Relaxed crystal structures

Dy2NiRuO6 (P21/c), relaxed in r2SCAN:
{"group": "P2_1/c", "cell": {"a": 5.209, "b": 5.746, "c": 9.134, "beta": 125.14}, "sites": [["Dy", "4e", 0.2197, 0.0812, 0.7493], ["Ni", "2a", 0, 0, 0], ["Ru", "2d", 0.5, 0, 0.5], ["O", "4e", 0.1268, 0.1908, 0.4437], ["O", "4e", 0.2618, 0.6941, 0.4405], ["O", "4e", 0.3754, 0.0416, 0.2546]]}
